Relaxed structures: R-3m LaCuO2(01-12) on P63/mmc WS2(0001)

3 cells of LaCuO2(01-12) on 8 of WS2(0001), with [01-1-1] along [11-20]; the film is strained by +4.6% and −4.5% in the plane and −0.6% along its normal. The learned potential PET-MAD placed the film on the substrate, for up to three pairs of terminations. DFT then relaxed up to 6 Å on each side of the interface, with the rest of the substrate held and the rest of the film rigid, and the same atoms of each slab alone.

The strained slab of R-3m LaCuO2(01-12) alone (18 Cu, 18 La and 36 O atoms), relaxed in r2SCAN+rVV10:
72
Lattice="6.3348 0 0 0 10.9722 0 0 0 30.24" pbc="T T F"
O 0.481 1.966 7.117
O 0.48 5.625 7.117
O 0.479 9.281 7.117
La 5.512 0.138 7.594
Cu 2.202 1.967 7.606
La 5.514 3.795 7.596
Cu 2.201 5.625 7.607
La 5.51 7.453 7.592
Cu 2.2 9.282 7.607
O 3.95 1.968 8.048
O 3.949 5.623 8.049
O 3.948 9.283 8.049
O 5.395 0.14 9.961
O 5.395 3.795 9.962
O 5.396 7.453 9.959
La 3.893 1.967 10.511
La 3.894 5.625 10.511
La 3.896 9.282 10.512
Cu 0.759 0.139 10.568
Cu 0.758 3.796 10.57
Cu 0.759 7.454 10.567
O 2.462 0.138 11.143
O 2.462 3.796 11.143
O 2.462 7.454 11.143
O 3.979 1.974 12.959
O 3.979 5.631 12.959
O 3.979 9.288 12.959
La 2.53 0.132 13.587
Cu 5.695 1.959 13.583
La 2.53 3.789 13.587
Cu 5.695 5.616 13.583
La 2.53 7.447 13.587
Cu 5.695 9.274 13.583
O 1.073 1.947 14.214
O 1.073 5.605 14.214
O 1.073 9.262 14.214
O 2.71 0.145 16.029
O 2.71 3.802 16.029
O 2.71 7.46 16.029
Cu 4.426 0.13 16.654
La 1.261 1.96 16.658
Cu 4.426 3.787 16.654
La 1.261 5.618 16.658
Cu 4.426 7.445 16.654
La 1.261 9.275 16.658
O 6.139 0.119 17.285
O 6.139 3.776 17.285
O 6.139 7.434 17.285
O 1.305 1.953 19.087
O 1.305 5.61 19.087
O 1.305 9.268 19.087
Cu 3.023 1.958 19.648
Cu 3.023 5.616 19.648
Cu 3.023 9.273 19.648
La 6.215 0.127 19.725
La 6.215 3.784 19.725
La 6.215 7.442 19.725
O 4.718 1.958 20.283
O 4.718 5.615 20.283
O 4.718 9.272 20.283
O 6.153 0.125 22.154
O 6.153 3.783 22.154
O 6.153 7.44 22.154
Cu 1.569 0.13 22.602
Cu 1.569 3.787 22.602
Cu 1.569 7.445 22.602
La 4.606 1.958 22.652
La 4.606 5.615 22.652
La 4.606 9.273 22.652
O 3.296 0.125 23.078
O 3.296 3.782 23.078
O 3.296 7.44 23.078
